Relaxed point defects in WO3 (P4/nmm)

Each is one defect in a periodic cell, named by the atoms that it adds and removes. Nearby atoms may have rearranged, and its site needn't be the most stable one. Unless it was free, the lattice is the bulk crystal's, which may come from another functional.

One interstitial O atom (O49W16, net moment 2 μB), relaxed in r2SCAN with the lattice free:
65
Lattice="10.8575 0.0001 0 -0.0001 10.6513 0.0459 -5.4287 -5.2932 7.485" pbc="T T T"
O 2.542 2.768 0.089
O 5.605 2.768 0.089
W 9.502 4.252 0.111
W 4.074 9.602 0.121
O -0.073 2.643 0.212
O 8.22 2.643 0.212
O 2.738 8.019 0.222
O 5.409 8.019 0.222
W 9.502 9.063 0.24
W 4.074 3.773 0.294
O 0.019 7.924 0.28
O 8.128 7.924 0.28
O 4.074 2.064 1.363
O 1.382 1.049 1.834
O 6.765 1.05 1.834
O -1.355 -1.052 1.902
O 4.074 -0.995 1.866
O -1.355 4.337 1.907
O 4.074 4.492 1.937
O 1.354 6.341 1.873
O 6.793 6.341 1.873
O 0.01 2.647 3.533
O 8.137 2.647 3.533
O 2.744 2.711 3.517
O 5.403 2.711 3.517
O 2.708 7.975 3.539
O 5.439 7.975 3.539
W 1.598 1.33 3.601
W 6.549 1.33 3.601
W 1.121 6.648 3.633
W 7.026 6.649 3.633
O -0.027 8.014 3.576
O 8.174 8.014 3.576
W 4.074 -1.578 3.832
O 2.746 0.009 3.94
O 5.401 0.009 3.94
W -1.355 3.751 3.862
W -1.355 -1.1 3.96
O -2.73 0.048 3.972
O 0.019 0.048 3.972
W 4.074 4.235 3.979
O -2.685 5.325 3.983
O -0.025 5.325 3.983
O 2.699 5.367 4.04
O 5.448 5.367 4.04
O 1.435 -3.677 5.56
O 6.713 -3.677 5.56
O 4.074 -1.633 5.625
O 1.343 1.663 5.598
O 6.804 1.663 5.598
O -1.355 -1.581 5.676
O -1.355 3.694 5.659
O 4.074 3.68 5.685
W -4.349 -3.96 7.324
W 1.638 -3.96 7.324
O -2.658 0.024 7.294
O -0.052 0.024 7.294
O 2.693 0.044 7.271
O 5.454 0.044 7.271
O 2.753 5.303 7.302
O 5.394 5.303 7.302
O -2.721 5.422 7.285
O 0.01 5.422 7.285
W -3.815 1.381 7.363
W 1.104 1.381 7.363

One interstitial H atom (HO48W16, charge +1), loosely relaxed in r2SCAN:
65
Lattice="-10.6 0 0 0 -10.6 0 -5.3 -5.3 7.9406" pbc="T T T"
O -7.743 -10.389 0.003
O -2.393 -10.362 0.024
O -0.205 -8.201 0.011
O -5.504 -8.136 0.012
O -10.396 -5.53 0.05
O -5.492 -2.856 0.028
O -0.198 -2.827 0.005
O -5.089 -0.215 0.038
O -5.064 -5.52 0.06
H -9.571 -1.03 0.068
O -10.252 -0.334 0.064
W -4.101 -9.258 0.262
W -9.279 -9.11 0.268
W -9.409 -3.984 0.26
W -4.065 -3.943 0.267
O -1.371 -1.369 1.943
O -9.233 -9.195 2.013
O -3.995 -9.239 2.006
O -1.329 -6.671 1.956
O -6.65 -6.643 1.958
O -9.296 -3.943 2.003
O -3.936 -3.927 2.006
O -6.624 -1.364 1.962
W -6.545 -11.901 3.711
W -11.929 -11.819 3.688
W -11.846 -6.601 3.705
W -6.628 -6.514 3.706
O -2.846 -10.778 3.944
O -10.747 -10.474 3.871
O -5.45 -10.484 3.932
O -8.152 -5.477 3.943
O -10.755 -5.182 3.926
O -5.448 -5.17 3.919
O -5.197 -13.177 3.997
O -10.522 -13.149 4.013
O -8.127 -10.798 3.967
O -13.127 -8.11 4.027
O -10.502 -7.874 3.992
O -5.222 -7.848 4.021
O -2.829 -5.498 3.974
O -7.826 -2.812 4.022
O -7.813 -8.104 4.064
O -13.112 -2.805 4.059
W -9.175 -9.266 4.251
W -3.958 -9.183 4.253
W -3.873 -3.966 4.265
W -9.257 -3.884 4.252
O -11.911 -11.849 5.947
O -6.645 -6.549 5.942
O -14.562 -14.614 6.016
O -9.281 -14.599 6.003
O -6.633 -11.911 5.95
O -14.585 -9.297 6.004
O -9.29 -9.332 6.001
O -11.931 -6.609 5.951
W -6.749 -11.888 7.694
W -11.944 -11.799 7.688
W -12.02 -6.579 7.694
W -6.775 -6.585 7.683
O -8.146 -13.062 7.919
O -13.43 -13.017 7.932
O -13.029 -10.371 7.939
O -7.735 -10.381 7.934
O -13.471 -7.729 7.927
O -8.163 -7.746 7.877

One W vacancy (O48W15, net moment 0.3 μB), relaxed in r2SCAN:
63
Lattice="-10.6 0 0 5.3 5.3 7.9406 0 21.2 15.8813" pbc="T T T"
W -6.627 3.973 3.716
W -1.323 3.973 3.716
O -7.949 5.305 3.987
O -0.001 5.305 3.987
O -6.584 4.016 5.915
O -1.366 4.016 5.915
O -3.975 6.625 5.963
O 1.325 6.625 6.008
W -6.518 9.168 7.684
W -1.432 9.168 7.684
O -5.307 7.957 7.955
O -2.643 7.957 7.955
O 0.016 7.955 7.963
O 2.634 7.955 7.963
O -7.965 10.615 8.046
O -5.305 10.616 7.963
O -2.645 10.616 7.963
O 0.015 10.615 8.046
W 1.325 6.625 8.25
O -6.591 9.241 9.911
O -1.359 9.241 9.911
O -9.275 11.925 9.868
O -3.975 11.925 9.988
W -6.623 14.577 11.656
W -1.327 14.577 11.656
O 0.006 10.606 11.847
O 2.644 10.606 11.847
O -7.956 13.244 11.847
O 0.006 13.244 11.847
O -5.301 13.245 11.928
O -2.649 13.245 11.928
O -7.955 15.899 11.928
O -5.313 15.887 11.947
O -2.637 15.887 11.947
O 0.005 15.899 11.928
W -3.975 11.925 12.211
W 1.325 11.925 12.214
O -1.284 14.534 13.855
O 3.934 14.534 13.855
O -3.975 17.225 13.892
O 1.325 17.225 13.948
W -3.975 17.225 15.64
W -6.732 19.982 15.625
W -1.218 19.982 15.625
O -0.005 18.534 15.903
O 2.655 18.534 15.903
O -7.943 21.193 15.896
O -5.284 21.195 15.903
O -2.666 21.195 15.903
O -0.007 21.193 15.896
O -5.285 18.535 15.987
O -2.665 18.535 15.987
W 1.325 17.225 16.19
O -6.659 19.909 17.852
O -1.291 19.909 17.852
O -3.975 22.525 17.929
O 1.325 22.525 17.938
W 1.325 22.525 19.634
O -5.295 23.851 19.869
O -2.655 23.851 19.869
O -0.013 23.863 19.888
O 2.663 23.863 19.888
W -3.975 22.525 20.152

N in place of one O atom (NO47W16, charge +1), loosely relaxed in r2SCAN:
64
Lattice="-10.6 0 0 0 -10.6 0 -5.3 -5.3 7.9406" pbc="T T T"
O -7.754 -8.092 0.018
O -0.078 -5.218 0.015
O -2.483 -2.853 0.026
O -0.138 -10.518 0.056
O -2.463 -8.152 0.07
O -5.165 -7.804 0.102
O -2.723 -5.571 0.065
O -10.504 -2.538 0.11
O -10.411 -7.918 0.192
W -9.091 -9.421 0.316
W -3.978 -9.138 0.294
W -3.797 -4.133 0.285
W -9.27 -3.828 0.292
O -6.535 -1.477 1.87
O -1.457 -11.866 1.998
O -3.991 -9.297 2.044
O -11.922 -6.609 2.014
O -6.734 -6.509 1.995
O -3.909 -4.055 2.031
O -9.2 -3.924 2.043
N -8.87 -9.581 2.127
O -8.045 -10.126 3.099
W -6.552 -12.111 3.617
W -12.13 -11.894 3.739
W -6.824 -6.537 3.74
W -11.991 -6.645 3.752
O -5.474 -7.996 3.933
O -5.467 -2.87 3.89
O -10.791 -2.723 3.937
O -2.89 -13.072 3.968
O -8.157 -12.877 3.982
O -10.536 -10.692 4.034
O -5.394 -10.659 4
O -13.217 -10.408 4.021
O -10.758 -8.066 4.031
O -8.18 -7.693 3.993
O -2.824 -7.75 3.965
O -5.116 -5.46 4.029
O -10.417 -5.405 4.003
O -7.752 -4.972 4.036
O -13.006 -5.077 4.06
W -4.162 -9.216 4.221
W -9.409 -3.903 4.235
W -9.427 -9.29 4.252
W -3.96 -4.113 4.271
O -11.942 -11.947 5.92
O -9.036 -9.434 5.949
O -11.867 -6.659 5.892
O -6.621 -6.624 5.939
O -14.598 -14.561 6.007
O -9.331 -14.44 5.978
O -6.503 -12.049 5.963
O -4.103 -9.193 5.961
W -11.697 -6.709 7.637
W -6.415 -12.002 7.712
W -12.001 -11.842 7.673
W -6.695 -6.52 7.691
O -10.384 -7.91 7.812
O -10.719 -15.796 7.905
O -13.404 -10.718 7.862
O -10.686 -10.495 7.902
O -13.096 -8.094 7.906
O -13.342 -5.492 7.858
O -8.155 -5.472 7.875

N in place of one O atom (NO47W16, charge +3), loosely relaxed in r2SCAN:
64
Lattice="-10.6 0 0 0 -10.6 0 -5.3 -5.3 7.9406" pbc="T T T"
O -2.473 -10.534 0.035
O -5.249 -7.906 0.015
O -7.933 -5.286 0.005
O -5.252 -2.615 0.013
O -10.499 -2.458 0.042
O -7.979 -10.559 0.149
O -5.266 -10.59 0.13
O -10.63 -5.234 0.132
O -10.541 -7.943 0.177
W -3.967 -9.302 0.299
O -5.334 -5.283 0.315
W -9.279 -3.994 0.299
W -9.109 -9.1 0.406
O -6.881 -6.888 1.931
O -3.77 -3.778 1.878
O -1.448 -1.457 1.918
O -3.878 -9.225 2.029
O -1.426 -6.598 2.031
O -9.203 -3.903 2.029
O -6.634 -1.387 2.032
O -9.057 -9.073 2.151
O -5.297 -5.316 3.55
W -4.008 -3.988 3.6
W -11.959 -11.983 3.661
O -10.575 -10.594 3.71
W -6.686 -6.711 3.658
W -6.584 -11.892 3.771
W -11.929 -6.549 3.77
O -5.252 -10.63 3.947
O -5.328 -7.979 3.938
O -10.616 -5.27 3.947
O -10.578 -13.233 3.991
O -13.201 -10.57 4.007
O -10.639 -7.953 4.037
O -7.949 -5.323 3.957
O -7.904 -13.257 4.104
O -5.264 -13.327 4.106
O -13.264 -13.246 4.076
O -7.946 -10.61 4.07
O -13.275 -7.887 4.104
O -13.322 -5.236 4.134
W -9.342 -9.307 4.174
O -7.997 -7.978 4.2
W -3.921 -9.246 4.288
W -9.22 -3.945 4.287
O -11.703 -11.725 5.94
O -6.542 -6.571 5.858
O -6.515 -11.905 6.005
O -9.552 -9.513 6.013
O -4.026 -9.276 6.028
O -11.898 -6.526 6.004
O -9.271 -4.032 6.028
O -4.713 -4.674 6.336
N -5.127 -5.104 7.415
O -13.227 -13.25 7.545
W -11.893 -11.92 7.647
O -7.97 -8.002 7.594
W -6.706 -6.734 7.583
W -6.645 -11.933 7.734
W -11.945 -6.636 7.734
O -7.909 -13.231 7.905
O -7.97 -10.581 7.924
W -9.365 -9.347 7.859
O -13.207 -7.934 7.906

N in place of one O atom (NO47W16, atomic moments summing to 0.7 μB), loosely relaxed in r2SCAN:
64
Lattice="-10.6 0 0 0 -10.6 0 -5.3 -5.3 7.9406" pbc="T T T"
O -0.165 -10.434 0.014
O -2.511 -8.108 0.037
O -5.175 -7.86 0.004
O -7.77 -2.844 0.038
O -2.463 -2.819 0.044
O -7.829 -8.144 0.106
O -5.171 -2.522 0.052
W -9.301 -9.189 0.225
W -3.842 -9.313 0.261
W -9.141 -4.018 0.259
W -3.957 -3.877 0.25
O -6.676 -11.835 1.946
O -6.602 -6.62 1.937
N -9.296 -9.277 2.047
O -3.934 -9.336 2.009
O -1.336 -6.568 1.955
O -9.24 -4.03 2.007
O -3.986 -3.998 2.002
O -11.885 -1.31 1.952
W -11.912 -12.048 3.698
W -6.762 -11.865 3.696
W -6.604 -6.743 3.686
W -12.055 -6.574 3.701
O -8.111 -13.07 3.912
O -2.802 -13.071 3.891
O -5.41 -8.098 3.914
O -8.097 -7.769 3.918
O -2.812 -7.769 3.911
O -10.707 -2.795 3.924
O -5.452 -2.753 3.934
O -5.121 -10.752 4.009
O -10.431 -10.745 4.044
O -13.022 -10.419 4.003
O -7.763 -10.373 3.998
O -10.758 -8.054 4.004
O -10.424 -5.448 4.011
O -5.132 -5.449 3.991
O -13.07 -5.077 3.964
O -7.726 -5.121 3.993
W -3.923 -9.399 4.228
W -9.406 -9.251 4.248
W -9.223 -4.098 4.23
W -4.103 -3.951 4.197
O -3.996 -14.495 5.942
O -11.949 -12.028 5.939
O -6.672 -11.919 5.907
O -11.934 -6.657 5.912
O -6.587 -6.666 5.932
O -9.227 -14.561 5.975
O -14.527 -9.258 5.974
O -9.26 -9.196 6.009
W -11.8 -11.926 7.681
W -6.623 -11.81 7.654
W -6.519 -6.665 7.68
W -11.953 -6.511 7.657
O -13.45 -5.498 7.836
O -10.747 -15.763 7.881
O -15.817 -13.068 7.913
O -13.432 -10.834 7.939
O -8.16 -10.776 7.917
O -10.763 -10.459 7.858
O -5.473 -10.406 7.875
O -15.722 -7.814 7.934
O -8.105 -5.511 7.932

N in place of one O atom (NO47W16, charge +2, atomic moments summing to 0.8 μB), loosely relaxed in r2SCAN:
64
Lattice="-10.6 0 0 0 -10.6 0 -5.3 -5.3 7.9406" pbc="T T T"
O -2.871 -5.496 0.023
O -7.692 -8.144 0.088
O -2.401 -8.132 0.064
O -5.098 -7.767 0.069
O -5.469 -5.095 0.1
O -7.74 -2.798 0.062
O -10.436 -2.504 0.068
O -5.106 -2.477 0.126
N -10.733 -10.46 0.202
W -3.892 -9.148 0.287
W -9.192 -3.86 0.288
W -3.998 -3.905 0.3
O -10.21 -10.029 1.322
O -6.623 -11.86 1.961
O -3.923 -9.283 2.026
O -6.661 -6.637 1.979
O -1.313 -6.564 1.961
O -9.221 -3.994 2.027
O -1.417 -1.4 1.974
O -3.889 -3.949 2.069
W -11.967 -12.006 3.72
W -6.684 -11.922 3.701
W -11.943 -6.66 3.701
W -6.697 -6.727 3.72
O -8.046 -13.081 3.935
O -7.828 -10.373 3.924
O -10.642 -8.075 3.868
O -2.731 -7.788 3.943
O -5.142 -5.41 3.931
O -5.374 -2.728 3.934
O -2.764 -13.088 4.048
O -10.443 -10.716 4.024
O -5.163 -10.69 4.04
O -13.056 -10.426 4.016
O -5.376 -8.022 3.968
O -8.105 -7.838 3.951
O -10.434 -5.419 4.043
O -13.073 -5.111 4.005
O -7.751 -5.138 4.021
O -10.667 -2.735 3.964
W -4.025 -4.042 4.058
W -3.966 -9.34 4.261
W -9.268 -4.04 4.26
W -9.347 -9.347 4.377
O -6.652 -11.897 5.94
O -11.868 -6.665 5.947
O -4.029 -3.982 5.95
O -9.225 -14.517 6.001
O -11.863 -11.912 5.989
O -14.533 -9.223 6.003
O -6.558 -6.602 5.957
O -9.343 -9.267 6.107
W -11.895 -11.817 7.724
W -6.635 -11.763 7.683
W -6.714 -6.675 7.698
W -11.886 -6.485 7.684
W -14.493 -14.402 7.758
O -10.717 -15.723 7.899
O -15.666 -13.05 7.936
O -13.42 -10.796 7.926
O -5.462 -10.417 7.904
O -7.755 -8.214 7.908
O -8.111 -5.503 7.92
O -13.395 -5.431 7.899

N in place of one O atom (NO47W16, charge -1), loosely relaxed in r2SCAN:
64
Lattice="-10.6 0 0 0 -10.6 0 -5.3 -5.3 7.9406" pbc="T T T"
O -5.467 -10.425 0.007
N -0.174 -10.427 0.028
O -5.102 -7.773 0.016
O -10.425 -7.729 0.03
O -5.464 -5.136 0.021
O -0.173 -5.131 0.004
O -2.527 -2.843 0.01
O -10.46 -2.514 0.022
O -5.17 -2.481 0.036
W -9.347 -9.287 0.278
W -3.966 -9.286 0.269
W -9.274 -3.984 0.268
W -3.977 -3.953 0.284
O -6.666 -11.898 1.969
O -3.948 -9.281 2.019
O -9.23 -9.236 2.035
O -6.655 -6.617 1.974
O -1.37 -6.601 1.97
O -9.253 -3.986 2.018
O -3.961 -3.974 2.038
O -1.387 -1.34 1.968
W -11.928 -11.917 3.71
W -6.648 -11.897 3.714
W -11.948 -6.599 3.715
W -6.625 -6.616 3.72
O -10.443 -10.751 3.928
O -5.473 -8.12 3.944
O -10.771 -2.811 3.944
O -8.126 -13.078 3.975
O -2.823 -13.077 3.995
O -5.144 -10.76 3.968
O -13.096 -10.433 3.991
O -7.798 -10.429 3.999
O -10.786 -8.102 3.953
O -8.125 -7.774 3.996
O -2.827 -7.779 3.981
O -10.452 -5.453 3.968
O -5.149 -5.457 3.974
O -13.106 -5.13 4.001
O -7.8 -5.131 3.989
O -5.484 -2.806 3.953
W -3.981 -9.266 4.231
W -9.299 -9.245 4.223
W -9.279 -3.966 4.23
W -3.997 -3.942 4.236
O -11.883 -11.92 5.906
O -6.623 -11.938 5.925
O -11.918 -6.633 5.925
O -6.619 -6.648 5.912
O -9.296 -14.549 5.975
O -4.003 -14.528 5.979
O -9.324 -9.259 5.969
O -3.999 -9.252 5.976
W -11.919 -11.948 7.66
W -6.641 -11.916 7.675
W -11.944 -6.607 7.676
W -6.588 -6.58 7.67
O -13.056 -13.374 7.892
O -7.754 -13.445 7.938
O -8.132 -10.786 7.927
O -13.407 -10.736 7.914
O -13.111 -8.088 7.937
O -8.16 -5.486 7.919
O -13.39 -5.429 7.918

One interstitial H atom (HO48W16, charge +1), loosely relaxed in HSE06:
65
Lattice="-10.6 0 0 0 -10.6 0 -5.3 -5.3 7.9406" pbc="T T T"
O -2.445 -10.408 0.015
O -0.14 -8.152 0.017
O -5.448 -8.077 0.024
O -5.43 -2.807 0.036
O -0.157 -2.783 0.019
O -5.129 -0.178 0.048
O -10.439 -5.489 0.054
O -5.109 -5.471 0.06
H -9.591 -1.012 0.068
O -10.272 -0.306 0.052
W -4.121 -9.279 0.276
W -9.249 -9.115 0.272
W -9.426 -4.002 0.268
W -4.048 -3.947 0.276
O -1.384 -1.339 1.946
O -9.21 -9.201 2.004
O -3.999 -9.24 2.006
O -1.338 -6.674 1.962
O -6.667 -6.616 1.965
O -9.298 -3.95 1.998
O -3.927 -3.941 2.003
O -6.63 -1.368 1.969
W -6.523 -11.93 3.705
W -11.955 -11.797 3.683
W -11.826 -6.63 3.7
W -6.655 -6.493 3.701
O -10.695 -10.523 3.888
O -5.398 -10.537 3.939
O -10.703 -5.236 3.931
O -5.395 -5.218 3.934
O -10.58 -13.187 4.001
O -5.24 -13.229 3.973
O -8.063 -10.743 3.985
O -2.795 -10.711 3.953
O -13.188 -8.051 4.027
O -10.546 -7.926 3.967
O -5.279 -7.886 4.014
O -8.101 -5.408 3.955
O -2.766 -5.443 3.995
O -7.889 -2.752 4.019
O -13.167 -2.745 4.045
O -7.869 -8.043 4.051
W -9.161 -9.286 4.256
W -3.997 -9.16 4.261
W -3.859 -3.984 4.271
W -9.298 -3.861 4.26
O -11.904 -11.848 5.949
O -6.649 -6.561 5.947
O -14.558 -14.599 6.01
O -9.31 -14.574 5.998
O -6.625 -11.937 5.954
O -9.286 -9.32 5.992
O -4.011 -9.274 6.001
O -11.917 -6.633 5.959
W -6.76 -11.921 7.684
W -11.942 -11.793 7.678
W -12.032 -6.608 7.688
W -6.771 -6.593 7.677
O -13.069 -15.726 7.932
O -13.362 -13.068 7.929
O -8.09 -13.125 7.909
O -13.077 -10.409 7.924
O -7.785 -10.442 7.925
O -13.433 -7.766 7.922
O -8.097 -7.808 7.876

One interstitial H atom (HO48W16, atomic moments summing to 1 μB), loosely relaxed in HSE06:
65
Lattice="-10.6 0 0 0 -10.6 0 -5.3 -5.3 7.9406" pbc="T T T"
O -7.808 -10.447 0.034
O -2.474 -10.442 0.038
O -5.44 -8.045 0.004
O -2.784 -7.819 0
O -10.486 -5.443 0.039
O -2.531 -5.183 0.007
O -7.847 -5.144 0.013
O -5.162 -0.116 0.023
O -5.185 -5.416 0.06
H -9.629 -0.991 0.063
O -10.314 -0.292 0.058
W -9.212 -9.161 0.287
W -4.024 -9.23 0.28
W -9.323 -3.959 0.275
W -3.998 -3.99 0.284
O -9.228 -9.196 2.024
O -3.998 -9.219 2.018
O -11.909 -6.684 1.975
O -6.672 -6.626 1.973
O -9.306 -3.919 2.013
O -3.937 -3.937 2.016
O -6.605 -1.372 1.977
O -1.397 -1.365 1.955
W -6.519 -11.936 3.711
W -11.968 -11.804 3.687
W -11.821 -6.635 3.711
W -6.668 -6.498 3.707
O -2.792 -10.695 3.941
O -10.69 -10.535 3.88
O -5.383 -10.546 3.944
O -8.1 -5.394 3.94
O -10.688 -5.242 3.941
O -5.39 -5.231 3.932
O -10.597 -13.194 4.016
O -5.253 -13.243 3.987
O -8.053 -10.737 3.974
O -13.198 -8.031 4.025
O -10.559 -7.94 3.993
O -5.298 -7.896 4.012
O -2.757 -5.436 3.975
O -13.182 -2.737 4.047
O -7.898 -2.734 4.015
O -7.884 -8.037 4.052
W -9.168 -9.297 4.249
W -4.002 -9.152 4.252
W -3.865 -3.995 4.264
W -9.302 -3.852 4.254
O -6.616 -11.927 5.945
O -11.925 -11.845 5.932
O -11.921 -6.611 5.945
O -6.666 -6.561 5.93
O -9.293 -14.562 5.99
O -9.287 -9.349 5.984
O -4.006 -9.266 5.988
O -14.549 -4.019 6.002
W -11.929 -11.85 7.667
W -6.645 -11.921 7.682
W -11.922 -6.621 7.683
W -6.755 -6.644 7.664
O -5.437 -13.452 7.926
O -13.38 -13.071 7.939
O -10.731 -8.073 7.937
O -5.474 -8.072 7.926
O -13.415 -7.783 7.939
O -8.127 -7.816 7.861

One O vacancy (O47W16, charge +2), loosely relaxed in r2SCAN:
63
Lattice="-10.6 0 0 0 -10.6 0 -5.3 -5.3 7.9406" pbc="T T T"
O -5.437 -10.494 0.038
O -2.526 -8.078 0.044
O -5.193 -7.905 0.003
O -8.039 -5.472 0.035
O -5.395 -5.199 0.031
O -0.096 -5.232 0.026
O -10.509 -2.617 0.005
O -2.76 -0.186 0.029
O -8.158 -10.664 0.142
O -0.085 -10.497 0.073
O -7.849 -2.754 0.053
O -5.242 -2.53 0.072
O -10.516 -7.894 0.153
W -4.003 -3.818 0.168
W -3.824 -9.332 0.3
W -9.128 -4.039 0.302
O -6.628 -6.696 1.945
O -1.354 -1.415 1.95
O -6.674 -11.918 1.985
O -3.902 -9.313 2.044
O -1.421 -6.563 1.979
O -9.215 -4.015 2.046
O -3.937 -3.947 1.999
W -11.765 -11.924 3.68
W -6.7 -11.771 3.72
W -6.498 -6.665 3.684
W -11.979 -6.487 3.717
O -10.575 -10.538 3.764
O -8.08 -10.579 3.889
O -10.635 -7.96 3.94
O -5.327 -5.292 3.874
W -4.002 -3.822 3.864
O -5.341 -2.645 3.934
O -7.939 -13.266 4.049
O -13.256 -10.683 4.027
O -5.348 -10.595 3.97
O -7.985 -8.003 3.98
O -5.306 -8.008 3.951
O -7.979 -5.397 4.031
O -10.642 -5.291 3.976
O -2.751 -5.322 4.014
O -13.251 -2.667 3.988
O -10.588 -2.672 3.956
O -13.232 -7.979 4.051
W -3.842 -9.314 4.274
W -9.33 -9.141 4.334
W -9.142 -4.019 4.275
O -11.828 -11.921 5.923
O -6.629 -11.915 5.95
O -6.537 -6.629 5.937
O -4.095 -3.957 5.883
O -9.254 -14.61 6.017
O -14.55 -9.314 6.016
O -11.992 -6.562 5.99
O -9.375 -9.252 6.065
W -14.609 -14.446 7.62
W -11.767 -11.947 7.672
W -6.672 -11.799 7.698
W -6.464 -6.642 7.683
W -12.01 -6.461 7.732
O -13.166 -13.389 7.883
O -8.103 -10.703 7.901
O -7.864 -8.07 7.898

One O vacancy (O47W16), loosely relaxed in r2SCAN:
63
Lattice="-10.6 0 0 0 -10.6 0 -5.3 -5.3 7.9406" pbc="T T T"
O -5.3 -7.942 0.021
O -2.669 -7.931 -0.001
O -7.978 -5.329 0.015
O -5.318 -5.278 0.004
O -2.499 -10.552 0.056
O -7.904 -7.942 0.143
O -10.523 -2.474 0.058
W -9.149 -9.158 0.252
W -3.987 -9.242 0.282
W -9.254 -3.979 0.281
W -4.015 -4.016 0.274
O -1.316 -6.642 1.934
O -6.638 -1.322 1.935
O -1.303 -1.306 1.91
O -9.337 -9.34 1.987
O -3.971 -9.262 2.024
O -6.61 -6.606 1.956
O -9.262 -3.969 2.023
O -3.951 -3.95 2.01
W -11.923 -11.923 3.677
W -6.625 -11.925 3.683
W -11.922 -6.627 3.682
W -6.622 -6.621 3.698
O -13.249 -13.25 3.974
O -5.29 -13.246 3.97
O -10.614 -10.616 3.969
O -7.957 -10.601 3.954
O -5.306 -10.592 3.968
O -2.653 -10.607 3.967
O -10.599 -7.959 3.953
O -7.949 -7.95 3.97
O -5.298 -7.94 3.978
O -2.648 -7.949 3.967
O -13.244 -5.292 3.967
O -10.59 -5.307 3.967
O -7.94 -5.299 3.983
O -5.283 -5.284 3.957
O -10.607 -2.655 3.969
O -7.949 -2.65 3.969
W -9.277 -9.279 4.236
W -3.975 -9.271 4.253
W -9.272 -3.974 4.254
W -3.976 -3.977 4.259
O -11.94 -11.94 5.926
O -6.633 -11.929 5.913
O -11.924 -6.637 5.911
O -6.553 -6.556 5.946
O -14.601 -14.604 6.026
O -9.259 -14.579 6.002
O -14.581 -9.255 6
O -9.296 -9.296 5.979
W -11.886 -11.873 7.663
W -6.648 -11.916 7.655
W -11.914 -6.652 7.653
W -6.745 -6.748 7.679
O -7.95 -8 7.782
O -10.613 -15.885 7.939
O -5.343 -13.397 7.881
O -7.955 -10.601 7.919
O -5.314 -10.583 7.939
O -13.198 -7.996 7.935
O -10.564 -7.92 7.916
O -13.418 -5.375 7.878

One O vacancy (O47W16, charge +1, atomic moments summing to 1 μB), loosely relaxed in r2SCAN:
63
Lattice="-10.6 0 0 0 -10.6 0 -5.3 -5.3 7.9406" pbc="T T T"
O -2.47 -10.526 0.049
O -5.31 -7.952 0.015
O -7.966 -5.319 0.008
O -5.304 -5.292 0.002
O -7.914 -7.932 0.132
O -10.516 -2.459 0.051
W -9.146 -9.155 0.259
W -3.985 -9.248 0.275
W -9.261 -3.974 0.275
W -4.013 -4.022 0.273
O -1.313 -6.646 1.937
O -6.644 -1.317 1.937
O -1.304 -1.305 1.911
O -9.323 -9.33 1.992
O -3.97 -9.268 2.015
O -6.61 -6.605 1.954
O -9.269 -3.967 2.014
O -3.951 -3.956 2.007
W -11.922 -11.919 3.674
W -6.625 -11.928 3.684
W -11.923 -6.63 3.684
W -6.621 -6.618 3.696
O -13.248 -13.248 3.97
O -5.289 -13.244 3.965
O -10.613 -10.615 3.966
O -7.956 -10.602 3.966
O -5.309 -10.59 3.968
O -2.655 -10.607 3.968
O -10.599 -7.96 3.961
O -7.948 -7.948 3.972
O -5.297 -7.939 3.97
O -2.649 -7.95 3.967
O -13.24 -5.292 3.969
O -10.588 -5.311 3.968
O -7.939 -5.296 3.975
O -5.281 -5.283 3.963
O -10.608 -2.656 3.967
O -7.949 -2.65 3.968
W -9.272 -9.277 4.24
W -3.977 -9.272 4.251
W -9.275 -3.974 4.253
W -3.972 -3.977 4.261
O -11.938 -11.938 5.928
O -6.625 -11.936 5.922
O -11.927 -6.634 5.921
O -6.563 -6.565 5.945
O -14.595 -14.595 6.023
O -9.257 -14.582 5.999
O -14.587 -9.252 5.997
O -9.294 -9.294 5.982
W -11.885 -11.871 7.662
W -6.642 -11.926 7.661
W -11.919 -6.651 7.66
W -6.748 -6.744 7.676
O -7.965 -7.983 7.794
O -10.605 -15.895 7.939
O -5.37 -13.435 7.889
O -7.984 -13.216 7.94
O -7.942 -10.592 7.922
O -5.303 -10.595 7.939
O -13.202 -7.995 7.935
O -10.575 -7.934 7.925
O -13.437 -5.385 7.884

One O vacancy (O47W16, charge +2), loosely relaxed in HSE06:
63
Lattice="-10.6 0 0 0 -10.6 0 -5.3 -5.3 7.9406" pbc="T T T"
O -5.429 -10.505 0.037
O -2.533 -8.071 0.045
O -5.201 -7.919 0.001
O -8.03 -5.47 0.028
O -5.389 -5.21 0.041
O -0.093 -5.238 0.021
O -10.514 -2.628 0.007
O -2.747 -0.18 0.026
O -8.158 -10.65 0.106
O -0.076 -10.503 0.052
O -10.524 -7.9 0.115
O -7.857 -2.747 0.053
O -5.253 -2.537 0.08
W -4.012 -3.815 0.177
W -3.818 -9.336 0.298
W -9.122 -4.043 0.299
O -6.695 -11.888 1.993
O -3.898 -9.321 2.033
O -6.621 -6.714 1.958
O -1.416 -6.56 1.988
O -9.203 -4.024 2.033
O -3.949 -3.948 2.002
O -1.33 -1.408 1.96
W -11.76 -11.926 3.683
W -6.708 -11.763 3.722
W -6.494 -6.672 3.688
W -11.981 -6.484 3.717
O -10.576 -10.537 3.791
O -8.083 -10.572 3.916
O -5.327 -5.297 3.877
W -4.007 -3.819 3.865
O -5.341 -2.638 3.919
O -7.936 -13.269 4.045
O -13.253 -10.688 4.025
O -5.351 -10.595 3.977
O -13.23 -7.98 4.044
O -10.636 -7.955 3.963
O -7.988 -8.003 4.004
O -5.304 -8.013 3.961
O -7.975 -5.399 4.025
O -10.643 -5.29 3.977
O -2.75 -5.317 4.005
O -13.252 -2.669 3.977
O -10.582 -2.671 3.958
W -3.837 -9.318 4.274
W -9.136 -4.024 4.273
W -9.334 -9.136 4.351
O -11.815 -11.927 5.936
O -4.109 -3.944 5.864
O -6.642 -11.905 5.958
O -14.535 -9.321 6.006
O -11.999 -6.551 6.001
O -6.528 -6.635 5.951
O -9.24 -4.02 6.006
O -9.387 -9.245 6.078
W -14.615 -14.446 7.6
W -11.761 -11.952 7.674
W -6.68 -11.79 7.696
W -6.461 -6.649 7.685
W -12.013 -6.457 7.731
O -13.183 -13.386 7.859
O -8.1 -10.692 7.905
O -7.878 -8.066 7.908
